Relaxed structures from a DFT study of these cases:
- a 2-atom Ag cluster on Ru(0001), with a full layer of H in fcc hollows
- a single Ag adatom on Ru(0001), with a full layer of H in fcc hollows
- a 3-atom Ag cluster on Ru(0001), with a full layer of H in fcc hollows
- a 4-atom Ag cluster on Ru(0001), with a full layer of H in fcc hollows
- a 5-atom Ag cluster on Ru(0001), with a full layer of H in fcc hollows
- a 6-atom Ag cluster on Ru(0001), with a full layer of H in fcc hollows

They can include metastable forms and reference structures, such as a clean host or a free molecule. Learned potentials proposed many of the starting structures, and made any amorphous part.

A slab (AgH16Ru64), relaxed in r2SCAN+rVV10 with the first 32 atoms held:
81
Lattice="10.788 0 0 -5.394 9.3427 0 0 0 25.9" pbc="T T F"
Ru -0.002 1.559 2
Ru 2.695 1.559 2
Ru 5.392 1.559 2
Ru 8.089 1.559 2
Ru -1.35 3.894 2
Ru 1.347 3.894 2
Ru 4.044 3.894 2
Ru 6.741 3.894 2
Ru -2.699 6.23 2
Ru -0.002 6.23 2
Ru 2.695 6.23 2
Ru 5.392 6.23 2
Ru -4.047 8.566 2
Ru -1.35 8.566 2
Ru 1.347 8.566 2
Ru 4.044 8.566 2
Ru 1.347 0.78 4.126
Ru 4.044 0.78 4.126
Ru 6.741 0.78 4.126
Ru 9.438 0.78 4.126
Ru -0.002 3.116 4.126
Ru 2.695 3.116 4.126
Ru 5.392 3.116 4.126
Ru 8.089 3.116 4.126
Ru -1.35 5.452 4.126
Ru 1.347 5.452 4.126
Ru 4.044 5.452 4.126
Ru 6.741 5.452 4.126
Ru -2.699 7.787 4.126
Ru -0.002 7.787 4.126
Ru 2.695 7.787 4.126
Ru 5.392 7.787 4.126
Ru -0.003 1.56 6.233
Ru 2.692 1.561 6.235
Ru 5.392 1.561 6.235
Ru 8.087 1.56 6.233
Ru -1.352 3.894 6.232
Ru 1.345 3.894 6.235
Ru 4.042 3.896 6.223
Ru 6.739 3.894 6.235
Ru -2.701 6.231 6.223
Ru -0.003 6.231 6.224
Ru 2.695 6.232 6.235
Ru 5.389 6.232 6.235
Ru -4.05 8.568 6.232
Ru -1.352 8.567 6.223
Ru 1.346 8.568 6.232
Ru 4.042 8.567 6.234
Ru 1.339 0.776 8.344
Ru 4.041 0.76 8.335
Ru 6.744 0.776 8.344
Ru 9.435 0.782 8.344
Ru -0.012 3.115 8.344
Ru 2.677 3.108 8.349
Ru 5.405 3.108 8.349
Ru 8.095 3.115 8.344
Ru -1.353 5.453 8.339
Ru 1.326 5.464 8.335
Ru 4.042 5.471 8.349
Ru 6.757 5.464 8.335
Ru -2.701 7.789 8.339
Ru -0.004 7.789 8.339
Ru 2.691 7.796 8.344
Ru 5.392 7.796 8.344
H 8.086 0.002 9.386
H 10.785 0.003 9.386
H 4.042 2.241 9.397
H 1.347 2.341 9.383
H 6.737 2.34 9.383
H 9.436 2.34 9.386
H -2.698 4.679 9.38
H -0.007 4.679 9.38
H 2.609 4.722 9.396
H 5.475 4.722 9.397
H -4.044 7.01 9.381
H -1.352 7.01 9.37
H 1.339 7.01 9.381
H 4.041 7.007 9.383
H -2.698 9.34 9.38
H -0.006 9.341 9.38
Ag 4.042 3.896 10.694

A slab (AgH16Ru64), relaxed in RPBE with the first 32 atoms held:
81
Lattice="10.788 0 0 -5.394 9.3427 0 0 0 25.9" pbc="T T F"
Ru -0.002 1.559 2
Ru 2.695 1.559 2
Ru 5.392 1.559 2
Ru 8.089 1.559 2
Ru -1.35 3.894 2
Ru 1.347 3.894 2
Ru 4.044 3.894 2
Ru 6.741 3.894 2
Ru -2.699 6.23 2
Ru -0.002 6.23 2
Ru 2.695 6.23 2
Ru 5.392 6.23 2
Ru -4.047 8.566 2
Ru -1.35 8.566 2
Ru 1.347 8.566 2
Ru 4.044 8.566 2
Ru 1.347 0.78 4.126
Ru 4.044 0.78 4.126
Ru 6.741 0.78 4.126
Ru 9.438 0.78 4.126
Ru -0.002 3.116 4.126
Ru 2.695 3.116 4.126
Ru 5.392 3.116 4.126
Ru 8.089 3.116 4.126
Ru -1.35 5.452 4.126
Ru 1.347 5.452 4.126
Ru 4.044 5.452 4.126
Ru 6.741 5.452 4.126
Ru -2.699 7.787 4.126
Ru -0.002 7.787 4.126
Ru 2.695 7.787 4.126
Ru 5.392 7.787 4.126
Ru -0.001 1.559 6.28
Ru 2.694 1.561 6.283
Ru 5.394 1.561 6.283
Ru 8.089 1.559 6.28
Ru -1.35 3.893 6.279
Ru 1.348 3.892 6.283
Ru 4.044 3.894 6.27
Ru 6.739 3.892 6.283
Ru -2.699 6.23 6.269
Ru -0.001 6.23 6.269
Ru 2.698 6.23 6.284
Ru 5.39 6.23 6.284
Ru -4.048 8.566 6.279
Ru -1.35 8.566 6.269
Ru 1.348 8.566 6.279
Ru 4.044 8.566 6.28
Ru 1.341 0.775 8.436
Ru 4.044 0.761 8.425
Ru 6.746 0.775 8.436
Ru 9.438 0.78 8.438
Ru -0.009 3.114 8.436
Ru 8.097 3.114 8.436
Ru -1.35 5.452 8.432
Ru 1.33 5.461 8.425
Ru 6.757 5.461 8.425
Ru -2.698 7.787 8.432
Ru -0.002 7.787 8.432
Ru 2.693 7.795 8.436
Ru 5.394 7.795 8.436
Ru 2.682 3.108 8.452
Ru 5.405 3.108 8.452
Ru 4.044 5.467 8.452
H -0.001 0.001 9.497
H 8.089 0.001 9.497
H 4.044 2.236 9.515
H -1.35 2.338 9.497
H 1.347 2.337 9.496
H 6.741 2.337 9.496
H -2.693 4.678 9.489
H -0.007 4.678 9.489
H 2.608 4.723 9.515
H 5.481 4.723 9.515
H -4.04 7.01 9.489
H -1.35 7.009 9.484
H 1.34 7.01 9.489
H 4.044 7.009 9.496
H -2.696 9.337 9.489
H -0.004 9.337 9.489
Ag 4.044 3.894 10.904

A slab (AgH16Ru64), relaxed in PBEsol with the first 32 atoms held:
81
Lattice="10.788 0 0 -5.394 9.3427 0 0 0 25.9" pbc="T T F"
Ru -0.002 1.559 2
Ru 2.695 1.559 2
Ru 5.392 1.559 2
Ru 8.089 1.559 2
Ru -1.35 3.894 2
Ru 1.347 3.894 2
Ru 4.044 3.894 2
Ru 6.741 3.894 2
Ru -2.699 6.23 2
Ru -0.002 6.23 2
Ru 2.695 6.23 2
Ru 5.392 6.23 2
Ru -4.047 8.566 2
Ru -1.35 8.566 2
Ru 1.347 8.566 2
Ru 4.044 8.566 2
Ru 1.347 0.78 4.126
Ru 4.044 0.78 4.126
Ru 6.741 0.78 4.126
Ru 9.438 0.78 4.126
Ru -0.002 3.116 4.126
Ru 2.695 3.116 4.126
Ru 5.392 3.116 4.126
Ru 8.089 3.116 4.126
Ru -1.35 5.452 4.126
Ru 1.347 5.452 4.126
Ru 4.044 5.452 4.126
Ru 6.741 5.452 4.126
Ru -2.699 7.787 4.126
Ru -0.002 7.787 4.126
Ru 2.695 7.787 4.126
Ru 5.392 7.787 4.126
Ru -0.001 1.558 6.225
Ru 2.694 1.56 6.227
Ru 5.395 1.56 6.227
Ru 8.09 1.558 6.225
Ru -1.35 3.893 6.224
Ru 1.348 3.892 6.227
Ru 4.044 3.894 6.218
Ru 6.741 3.892 6.227
Ru -2.698 6.23 6.215
Ru -0.001 6.23 6.215
Ru 2.698 6.231 6.227
Ru 5.391 6.231 6.227
Ru -4.048 8.566 6.224
Ru -1.35 8.566 6.215
Ru 1.349 8.566 6.224
Ru 4.044 8.565 6.225
Ru 1.342 0.774 8.329
Ru 4.044 0.758 8.32
Ru 6.747 0.774 8.329
Ru 9.438 0.78 8.33
Ru -0.009 3.114 8.329
Ru 2.679 3.106 8.339
Ru 5.409 3.106 8.339
Ru 8.098 3.114 8.329
Ru -1.35 5.451 8.324
Ru 1.329 5.462 8.321
Ru 4.044 5.47 8.339
Ru 6.76 5.462 8.32
Ru -2.698 7.787 8.324
Ru -0.001 7.787 8.324
Ru 2.694 7.795 8.33
Ru 5.395 7.795 8.33
H -0.001 0.001 9.371
H 8.089 0.001 9.371
H 4.045 2.238 9.387
H -1.35 2.337 9.371
H 1.348 2.337 9.369
H 6.742 2.337 9.369
H -2.694 4.677 9.364
H -0.005 4.677 9.364
H 2.61 4.721 9.387
H 5.479 4.721 9.387
H -4.04 7.01 9.364
H -1.35 7.008 9.355
H 1.341 7.01 9.364
H 4.044 7.008 9.37
H -2.696 9.338 9.364
H -0.003 9.338 9.364
Ag 4.044 3.894 10.657

A slab (Ag2H16Ru64), relaxed in r2SCAN+rVV10 with the first 32 atoms held:
82
Lattice="10.788 0 0 -5.394 9.3427 0 0 0 25.9" pbc="T T F"
Ru -0.002 1.559 2
Ru 2.695 1.559 2
Ru 5.392 1.559 2
Ru 8.089 1.559 2
Ru -1.35 3.894 2
Ru 1.347 3.894 2
Ru 4.044 3.894 2
Ru 6.741 3.894 2
Ru -2.699 6.23 2
Ru -0.002 6.23 2
Ru 2.695 6.23 2
Ru 5.392 6.23 2
Ru -4.047 8.566 2
Ru -1.35 8.566 2
Ru 1.347 8.566 2
Ru 4.044 8.566 2
Ru 1.347 0.78 4.126
Ru 4.044 0.78 4.126
Ru 6.741 0.78 4.126
Ru 9.438 0.78 4.126
Ru -0.002 3.116 4.126
Ru 2.695 3.116 4.126
Ru 5.392 3.116 4.126
Ru 8.089 3.116 4.126
Ru -1.35 5.452 4.126
Ru 1.347 5.452 4.126
Ru 4.044 5.452 4.126
Ru 6.741 5.452 4.126
Ru -2.699 7.787 4.126
Ru -0.002 7.787 4.126
Ru 2.695 7.787 4.126
Ru 5.392 7.787 4.126
Ru 0 1.558 6.218
Ru 2.695 1.559 6.243
Ru 5.394 1.561 6.227
Ru 8.086 1.557 6.23
Ru -1.352 3.896 6.221
Ru 1.348 3.893 6.218
Ru 4.044 3.896 6.235
Ru 6.738 3.893 6.234
Ru -2.699 6.234 6.234
Ru -0.001 6.234 6.23
Ru 2.695 6.231 6.234
Ru 5.393 6.23 6.234
Ru -4.049 8.565 6.236
Ru -1.352 8.563 6.227
Ru 1.343 8.568 6.243
Ru 4.043 8.566 6.233
Ru 1.319 0.789 8.336
Ru 4.034 0.786 8.337
Ru 9.453 0.779 8.337
Ru 0.003 3.113 8.335
Ru 2.673 3.136 8.336
Ru 5.397 3.135 8.349
Ru 8.098 3.123 8.334
Ru -1.352 5.44 8.334
Ru 1.356 5.439 8.337
Ru 4.041 5.458 8.346
Ru 6.741 5.451 8.34
Ru -2.713 7.773 8.349
Ru 2.719 7.774 8.336
Ru 5.385 7.786 8.346
Ru 6.748 0.778 8.365
Ru 0.004 7.782 8.365
H 2.601 0.03 9.38
H 8.119 0.04 9.364
H 10.78 0.005 9.392
H -1.347 2.341 9.369
H 1.342 2.34 9.385
H 3.972 2.405 9.38
H 6.806 2.395 9.422
H -2.688 4.667 9.383
H -0.003 4.668 9.369
H 2.69 4.677 9.392
H 5.391 4.669 9.385
H -1.368 6.923 9.423
H -4.045 7.012 9.385
H 1.329 6.964 9.364
H 4.048 7.006 9.397
H 0.564 9.018 9.534
Ag 5.383 1.568 10.731
Ag -1.363 8.568 10.731

A slab (Ag2H16Ru64), relaxed in r2SCAN+rVV10 with the first 32 atoms held:
82
Lattice="10.788 0 0 -5.394 9.3427 0 0 0 25.9" pbc="T T F"
Ru -0.002 1.559 2
Ru 2.695 1.559 2
Ru 5.392 1.559 2
Ru 8.089 1.559 2
Ru -1.35 3.894 2
Ru 1.347 3.894 2
Ru 4.044 3.894 2
Ru 6.741 3.894 2
Ru -2.699 6.23 2
Ru -0.002 6.23 2
Ru 2.695 6.23 2
Ru 5.392 6.23 2
Ru -4.047 8.566 2
Ru -1.35 8.566 2
Ru 1.347 8.566 2
Ru 4.044 8.566 2
Ru 1.347 0.78 4.126
Ru 4.044 0.78 4.126
Ru 6.741 0.78 4.126
Ru 9.438 0.78 4.126
Ru -0.002 3.116 4.126
Ru 2.695 3.116 4.126
Ru 5.392 3.116 4.126
Ru 8.089 3.116 4.126
Ru -1.35 5.452 4.126
Ru 1.347 5.452 4.126
Ru 4.044 5.452 4.126
Ru 6.741 5.452 4.126
Ru -2.699 7.787 4.126
Ru -0.002 7.787 4.126
Ru 2.695 7.787 4.126
Ru 5.392 7.787 4.126
Ru 0 1.561 6.218
Ru 2.694 1.561 6.218
Ru 5.393 1.558 6.233
Ru 8.089 1.559 6.233
Ru -1.352 3.895 6.236
Ru 1.346 3.895 6.244
Ru 4.045 3.895 6.235
Ru 6.741 3.896 6.233
Ru -2.696 6.229 6.234
Ru -0.004 6.231 6.228
Ru 2.698 6.231 6.228
Ru 5.39 6.229 6.234
Ru -4.047 8.565 6.221
Ru -1.347 8.564 6.229
Ru 1.347 8.562 6.245
Ru 4.04 8.564 6.229
Ru 1.346 0.785 8.335
Ru 4.038 0.795 8.338
Ru 6.74 0.809 8.337
Ru 9.443 0.795 8.337
Ru -0.007 3.09 8.337
Ru 2.7 3.089 8.337
Ru 5.397 3.111 8.345
Ru 8.084 3.111 8.345
Ru 1.347 5.44 8.338
Ru 6.74 5.454 8.34
Ru -2.71 7.793 8.334
Ru 5.402 7.793 8.334
Ru -1.37 5.447 8.351
Ru 4.063 5.447 8.351
Ru -0.004 7.797 8.366
Ru 2.696 7.797 8.366
H 0.002 0.005 9.37
H 2.69 0.005 9.37
H 5.345 0.013 9.366
H 8.136 0.013 9.365
H 1.346 2.333 9.387
H 4.042 2.331 9.39
H 6.74 2.343 9.397
H 9.437 2.33 9.39
H -0.029 4.58 9.381
H 2.721 4.579 9.381
H -2.695 4.676 9.386
H 5.386 4.677 9.386
H -4.049 7.024 9.382
H -1.436 7.035 9.421
H 4.128 7.035 9.422
H 1.347 7.675 9.541
Ag -0.005 6.224 10.732
Ag 2.698 6.223 10.732

A slab (Ag2H16Ru64), relaxed in r2SCAN+rVV10 with the first 32 atoms held:
82
Lattice="10.788 0 0 -5.394 9.3427 0 0 0 25.9" pbc="T T F"
Ru -0.002 1.559 2
Ru 2.695 1.559 2
Ru 5.392 1.559 2
Ru 8.089 1.559 2
Ru -1.35 3.894 2
Ru 1.347 3.894 2
Ru 4.044 3.894 2
Ru 6.741 3.894 2
Ru -2.699 6.23 2
Ru -0.002 6.23 2
Ru 2.695 6.23 2
Ru 5.392 6.23 2
Ru -4.047 8.566 2
Ru -1.35 8.566 2
Ru 1.347 8.566 2
Ru 4.044 8.566 2
Ru 1.347 0.78 4.126
Ru 4.044 0.78 4.126
Ru 6.741 0.78 4.126
Ru 9.438 0.78 4.126
Ru -0.002 3.116 4.126
Ru 2.695 3.116 4.126
Ru 5.392 3.116 4.126
Ru 8.089 3.116 4.126
Ru -1.35 5.452 4.126
Ru 1.347 5.452 4.126
Ru 4.044 5.452 4.126
Ru 6.741 5.452 4.126
Ru -2.699 7.787 4.126
Ru -0.002 7.787 4.126
Ru 2.695 7.787 4.126
Ru 5.392 7.787 4.126
Ru -0.002 1.559 6.23
Ru 2.695 1.559 6.232
Ru 5.392 1.559 6.231
Ru 8.089 1.56 6.223
Ru -1.35 3.896 6.235
Ru 1.347 3.895 6.232
Ru 4.043 3.895 6.232
Ru 6.74 3.896 6.234
Ru -2.699 6.23 6.227
Ru -0.003 6.229 6.235
Ru 2.695 6.23 6.23
Ru 5.393 6.229 6.234
Ru -4.046 8.566 6.233
Ru -1.352 8.566 6.233
Ru 1.346 8.565 6.225
Ru 4.044 8.565 6.225
Ru 1.345 0.784 8.342
Ru 4.044 0.784 8.342
Ru 6.741 0.781 8.339
Ru 9.437 0.781 8.34
Ru 0 3.114 8.343
Ru 2.695 3.116 8.344
Ru 5.389 3.114 8.343
Ru 8.088 3.104 8.338
Ru 6.731 5.447 8.349
Ru 1.349 5.451 8.343
Ru 4.04 5.451 8.343
Ru -2.699 7.798 8.348
Ru 0.008 7.794 8.338
Ru 2.695 7.787 8.34
Ru 5.381 7.794 8.338
Ru -1.342 5.447 8.35
H 2.694 0.004 9.379
H 5.396 0.003 9.376
H 8.089 0.002 9.371
H 10.781 0.003 9.377
H 1.346 2.337 9.38
H 4.043 2.337 9.38
H 6.741 2.336 9.377
H 9.436 2.336 9.378
H 8.086 4.606 9.389
H 0.005 4.67 9.38
H 2.695 4.674 9.379
H 5.386 4.67 9.38
H -1.304 7.048 9.393
H 1.347 7.011 9.378
H 4.042 7.012 9.378
H 6.695 7.045 9.393
Ag -2.698 6.227 10.789
Ag -2.61 5.816 13.326

A slab (Ag2H16Ru64), relaxed in RPBE with the first 32 atoms held:
82
Lattice="10.788 0 0 -5.394 9.3427 0 0 0 25.9" pbc="T T F"
Ru -0.002 1.559 2
Ru 2.695 1.559 2
Ru 5.392 1.559 2
Ru 8.089 1.559 2
Ru -1.35 3.894 2
Ru 1.347 3.894 2
Ru 4.044 3.894 2
Ru 6.741 3.894 2
Ru -2.699 6.23 2
Ru -0.002 6.23 2
Ru 2.695 6.23 2
Ru 5.392 6.23 2
Ru -4.047 8.566 2
Ru -1.35 8.566 2
Ru 1.347 8.566 2
Ru 4.044 8.566 2
Ru 1.347 0.78 4.126
Ru 4.044 0.78 4.126
Ru 6.741 0.78 4.126
Ru 9.438 0.78 4.126
Ru -0.002 3.116 4.126
Ru 2.695 3.116 4.126
Ru 5.392 3.116 4.126
Ru 8.089 3.116 4.126
Ru -1.35 5.452 4.126
Ru 1.347 5.452 4.126
Ru 4.044 5.452 4.126
Ru 6.741 5.452 4.126
Ru -2.699 7.787 4.126
Ru -0.002 7.787 4.126
Ru 2.695 7.787 4.126
Ru 5.392 7.787 4.126
Ru 0 1.559 6.264
Ru 2.699 1.556 6.296
Ru 5.393 1.56 6.277
Ru 8.086 1.556 6.276
Ru -1.352 3.896 6.267
Ru 1.348 3.893 6.264
Ru 4.045 3.896 6.283
Ru 6.737 3.892 6.282
Ru -2.698 6.234 6.282
Ru -0.001 6.234 6.276
Ru 2.695 6.231 6.28
Ru 5.393 6.229 6.28
Ru -4.048 8.564 6.283
Ru -1.351 8.564 6.277
Ru 1.342 8.569 6.294
Ru 4.043 8.566 6.28
Ru 1.324 0.787 8.426
Ru 4.036 0.784 8.448
Ru 9.451 0.779 8.429
Ru 0.002 3.114 8.427
Ru 2.678 3.132 8.426
Ru 5.396 3.131 8.449
Ru 8.099 3.122 8.425
Ru -1.35 5.441 8.425
Ru 1.355 5.441 8.429
Ru 4.043 5.458 8.439
Ru 6.74 5.452 8.431
Ru -2.71 7.776 8.449
Ru 2.717 7.775 8.427
Ru 5.386 7.785 8.439
Ru 6.746 0.777 8.464
Ru 0.003 7.784 8.464
H 2.601 0.03 9.502
H 8.122 0.038 9.478
H 10.78 0.003 9.497
H -1.346 2.34 9.481
H 1.341 2.341 9.49
H 3.972 2.405 9.502
H 6.807 2.396 9.536
H -2.687 4.666 9.489
H -0.002 4.668 9.481
H 2.691 4.678 9.497
H 5.39 4.674 9.496
H -1.367 6.922 9.536
H 1.331 6.963 9.478
H 4.048 7.006 9.505
H 6.739 7.01 9.496
H 0.551 9.025 9.646
Ag 5.396 1.599 10.955
Ag -1.383 8.543 10.955

A slab (Ag2H16Ru64), relaxed in PBEsol with the first 32 atoms held:
82
Lattice="10.788 0 0 -5.394 9.3427 0 0 0 25.9" pbc="T T F"
Ru -0.002 1.559 2
Ru 2.695 1.559 2
Ru 5.392 1.559 2
Ru 8.089 1.559 2
Ru -1.35 3.894 2
Ru 1.347 3.894 2
Ru 4.044 3.894 2
Ru 6.741 3.894 2
Ru -2.699 6.23 2
Ru -0.002 6.23 2
Ru 2.695 6.23 2
Ru 5.392 6.23 2
Ru -4.047 8.566 2
Ru -1.35 8.566 2
Ru 1.347 8.566 2
Ru 4.044 8.566 2
Ru 1.347 0.78 4.126
Ru 4.044 0.78 4.126
Ru 6.741 0.78 4.126
Ru 9.438 0.78 4.126
Ru -0.002 3.116 4.126
Ru 2.695 3.116 4.126
Ru 5.392 3.116 4.126
Ru 8.089 3.116 4.126
Ru -1.35 5.452 4.126
Ru 1.347 5.452 4.126
Ru 4.044 5.452 4.126
Ru 6.741 5.452 4.126
Ru -2.699 7.787 4.126
Ru -0.002 7.787 4.126
Ru 2.695 7.787 4.126
Ru 5.392 7.787 4.126
Ru 0.001 1.558 6.211
Ru 2.696 1.558 6.234
Ru 5.394 1.561 6.222
Ru 8.087 1.556 6.222
Ru -1.352 3.896 6.213
Ru 1.348 3.893 6.211
Ru 4.045 3.896 6.227
Ru 6.738 3.893 6.226
Ru -2.698 6.234 6.226
Ru 0 6.234 6.223
Ru 2.695 6.231 6.225
Ru 5.394 6.229 6.225
Ru -4.048 8.564 6.227
Ru -1.352 8.563 6.222
Ru 1.344 8.567 6.234
Ru 4.043 8.565 6.224
Ru 1.322 0.788 8.321
Ru 4.032 0.787 8.327
Ru 6.75 0.777 8.349
Ru 9.454 0.778 8.322
Ru 0.003 3.113 8.32
Ru 2.676 3.134 8.321
Ru 5.398 3.135 8.339
Ru 8.1 3.123 8.32
Ru -1.351 5.439 8.32
Ru 1.357 5.439 8.322
Ru 4.043 5.458 8.331
Ru 6.742 5.451 8.326
Ru -2.712 7.773 8.339
Ru 0.006 7.781 8.35
Ru 2.719 7.773 8.324
Ru 5.386 7.785 8.331
H 2.604 0.028 9.378
H 8.122 0.035 9.351
H 10.782 0.002 9.373
H -1.346 2.339 9.355
H 1.343 2.34 9.367
H 3.975 2.404 9.378
H 6.806 2.394 9.414
H -2.687 4.666 9.366
H -0.001 4.669 9.355
H 2.692 4.677 9.373
H 5.391 4.673 9.371
H -1.366 6.924 9.414
H -4.048 7.01 9.371
H 1.334 6.964 9.351
H 4.049 7.005 9.38
H 0.603 8.995 9.536
Ag 5.391 1.553 10.687
Ag -1.346 8.57 10.687

A slab (Ag2H16Ru64), relaxed in RPBE with the first 32 atoms held:
82
Lattice="10.788 0 0 -5.394 9.3427 0 0 0 25.9" pbc="T T F"
Ru -0.002 1.559 2
Ru 2.695 1.559 2
Ru 5.392 1.559 2
Ru 8.089 1.559 2
Ru -1.35 3.894 2
Ru 1.347 3.894 2
Ru 4.044 3.894 2
Ru 6.741 3.894 2
Ru -2.699 6.23 2
Ru -0.002 6.23 2
Ru 2.695 6.23 2
Ru 5.392 6.23 2
Ru -4.047 8.566 2
Ru -1.35 8.566 2
Ru 1.347 8.566 2
Ru 4.044 8.566 2
Ru 1.347 0.78 4.126
Ru 4.044 0.78 4.126
Ru 6.741 0.78 4.126
Ru 9.438 0.78 4.126
Ru -0.002 3.116 4.126
Ru 2.695 3.116 4.126
Ru 5.392 3.116 4.126
Ru 8.089 3.116 4.126
Ru -1.35 5.452 4.126
Ru 1.347 5.452 4.126
Ru 4.044 5.452 4.126
Ru 6.741 5.452 4.126
Ru -2.699 7.787 4.126
Ru -0.002 7.787 4.126
Ru 2.695 7.787 4.126
Ru 5.392 7.787 4.126
Ru -0.002 1.559 6.277
Ru 2.695 1.559 6.278
Ru 5.392 1.559 6.277
Ru 8.089 1.559 6.27
Ru -1.35 3.897 6.283
Ru 1.347 3.894 6.279
Ru 4.044 3.894 6.279
Ru 6.74 3.897 6.283
Ru -2.699 6.23 6.275
Ru -0.004 6.229 6.283
Ru 2.695 6.23 6.277
Ru 5.395 6.229 6.283
Ru -4.045 8.565 6.281
Ru -1.352 8.565 6.282
Ru 1.346 8.565 6.272
Ru 4.044 8.565 6.272
Ru 1.346 0.784 8.434
Ru 4.045 0.784 8.434
Ru 6.741 0.78 8.433
Ru 9.437 0.78 8.433
Ru 0.001 3.113 8.435
Ru 2.695 3.116 8.437
Ru 5.389 3.113 8.435
Ru 8.089 3.106 8.43
Ru -1.344 5.448 8.45
Ru 6.735 5.448 8.45
Ru 1.35 5.45 8.435
Ru 4.04 5.45 8.435
Ru 0.007 7.792 8.43
Ru 2.695 7.787 8.433
Ru 5.384 7.792 8.43
Ru -2.699 7.793 8.451
H 2.695 0.006 9.49
H 5.397 0.003 9.487
H 8.09 0.002 9.485
H 10.781 0.003 9.487
H 1.347 2.337 9.491
H 4.044 2.337 9.491
H 6.742 2.334 9.487
H 9.437 2.334 9.487
H 8.088 4.609 9.515
H 0.006 4.669 9.49
H 2.696 4.673 9.491
H 5.386 4.669 9.49
H -1.305 7.044 9.518
H 1.349 7.011 9.488
H 4.041 7.012 9.488
H 6.697 7.042 9.519
Ag -2.697 6.226 11.035
Ag -2.648 6.008 13.69

A slab (Ag2H16Ru64), relaxed in PBEsol with the first 32 atoms held:
82
Lattice="10.788 0 0 -5.394 9.3427 0 0 0 25.9" pbc="T T F"
Ru -0.002 1.559 2
Ru 2.695 1.559 2
Ru 5.392 1.559 2
Ru 8.089 1.559 2
Ru -1.35 3.894 2
Ru 1.347 3.894 2
Ru 4.044 3.894 2
Ru 6.741 3.894 2
Ru -2.699 6.23 2
Ru -0.002 6.23 2
Ru 2.695 6.23 2
Ru 5.392 6.23 2
Ru -4.047 8.566 2
Ru -1.35 8.566 2
Ru 1.347 8.566 2
Ru 4.044 8.566 2
Ru 1.347 0.78 4.126
Ru 4.044 0.78 4.126
Ru 6.741 0.78 4.126
Ru 9.438 0.78 4.126
Ru -0.002 3.116 4.126
Ru 2.695 3.116 4.126
Ru 5.392 3.116 4.126
Ru 8.089 3.116 4.126
Ru -1.35 5.452 4.126
Ru 1.347 5.452 4.126
Ru 4.044 5.452 4.126
Ru 6.741 5.452 4.126
Ru -2.699 7.787 4.126
Ru -0.002 7.787 4.126
Ru 2.695 7.787 4.126
Ru 5.392 7.787 4.126
Ru -0.002 1.559 6.222
Ru 2.695 1.559 6.223
Ru 5.392 1.559 6.222
Ru 8.089 1.559 6.215
Ru -1.349 3.897 6.227
Ru 1.347 3.894 6.224
Ru 4.044 3.894 6.224
Ru 6.74 3.896 6.227
Ru -2.699 6.23 6.221
Ru -0.003 6.228 6.228
Ru 2.695 6.23 6.222
Ru 5.394 6.228 6.227
Ru -4.045 8.565 6.225
Ru -1.352 8.565 6.226
Ru 1.347 8.565 6.217
Ru 4.044 8.565 6.217
Ru 1.346 0.784 8.328
Ru 4.045 0.784 8.328
Ru 6.741 0.78 8.325
Ru 9.437 0.781 8.325
Ru 0.001 3.113 8.329
Ru 2.695 3.116 8.329
Ru 5.389 3.113 8.329
Ru 8.089 3.104 8.324
Ru -1.341 5.447 8.34
Ru 6.732 5.447 8.34
Ru 1.35 5.45 8.329
Ru 4.04 5.45 8.328
Ru -2.699 7.796 8.339
Ru 0.009 7.793 8.324
Ru 2.695 7.787 8.326
Ru 5.382 7.793 8.324
H 2.695 0.005 9.365
H 5.397 0.004 9.361
H 8.09 0.002 9.357
H 10.781 0.004 9.361
H 1.347 2.337 9.365
H 4.044 2.337 9.365
H 6.742 2.334 9.362
H 9.437 2.334 9.362
H 8.087 4.601 9.388
H 0.006 4.668 9.367
H 2.696 4.672 9.364
H 5.386 4.669 9.366
H -1.301 7.05 9.391
H 1.349 7.011 9.362
H 4.041 7.011 9.362
H 6.693 7.046 9.392
Ag -2.697 6.227 10.743
Ag -2.618 5.865 13.28

A slab (Ag3H16Ru64), relaxed in r2SCAN+rVV10 with the first 32 atoms held:
83
Lattice="10.788 0 0 -5.394 9.3427 0 0 0 25.9" pbc="T T F"
Ru -0.002 1.559 2
Ru 2.695 1.559 2
Ru 5.392 1.559 2
Ru 8.089 1.559 2
Ru -1.35 3.894 2
Ru 1.347 3.894 2
Ru 4.044 3.894 2
Ru 6.741 3.894 2
Ru -2.699 6.23 2
Ru -0.002 6.23 2
Ru 2.695 6.23 2
Ru 5.392 6.23 2
Ru -4.047 8.566 2
Ru -1.35 8.566 2
Ru 1.347 8.566 2
Ru 4.044 8.566 2
Ru 1.347 0.78 4.126
Ru 4.044 0.78 4.126
Ru 6.741 0.78 4.126
Ru 9.438 0.78 4.126
Ru -0.002 3.116 4.126
Ru 2.695 3.116 4.126
Ru 5.392 3.116 4.126
Ru 8.089 3.116 4.126
Ru -1.35 5.452 4.126
Ru 1.347 5.452 4.126
Ru 4.044 5.452 4.126
Ru 6.741 5.452 4.126
Ru -2.699 7.787 4.126
Ru -0.002 7.787 4.126
Ru 2.695 7.787 4.126
Ru 5.392 7.787 4.126
Ru -0.002 1.559 6.245
Ru 2.693 1.554 6.222
Ru 5.392 1.559 6.236
Ru 8.092 1.554 6.222
Ru -1.352 3.894 6.233
Ru 1.348 3.894 6.233
Ru 4.047 3.899 6.222
Ru 6.737 3.899 6.222
Ru -2.698 6.23 6.245
Ru -0.002 6.232 6.233
Ru 2.695 6.23 6.245
Ru 5.392 6.223 6.233
Ru -4.041 8.569 6.234
Ru -1.356 8.566 6.222
Ru 1.352 8.566 6.222
Ru 4.037 8.569 6.233
Ru 4.048 0.783 8.335
Ru 6.736 0.784 8.335
Ru -0.002 3.139 8.342
Ru 2.695 3.115 8.331
Ru 5.392 3.11 8.335
Ru 8.089 3.115 8.331
Ru -1.33 5.44 8.341
Ru 1.326 5.44 8.341
Ru -0.002 7.788 8.331
Ru 5.392 7.787 8.295
Ru 1.352 0.789 8.361
Ru 9.433 0.789 8.361
Ru 4.039 5.444 8.362
Ru 6.745 5.444 8.362
Ru -2.689 7.787 8.362
Ru 2.686 7.787 8.362
H 2.735 0.024 9.446
H 5.393 0.009 9.373
H 8.049 0.024 9.446
H 1.374 2.344 9.369
H 4.049 2.335 9.374
H 6.735 2.333 9.374
H 9.41 2.344 9.369
H 2.705 4.644 9.368
H 5.392 4.628 9.447
H 8.08 4.646 9.368
H -0.002 4.673 9.408
H -1.331 7.03 9.369
H 1.327 7.032 9.369
H -0.002 0.533 9.508
H -3.581 6.74 9.51
H 3.571 6.736 9.512
Ag 5.391 6.22 10.78
Ag -4.04 8.57 10.78
Ag 4.033 8.57 10.78
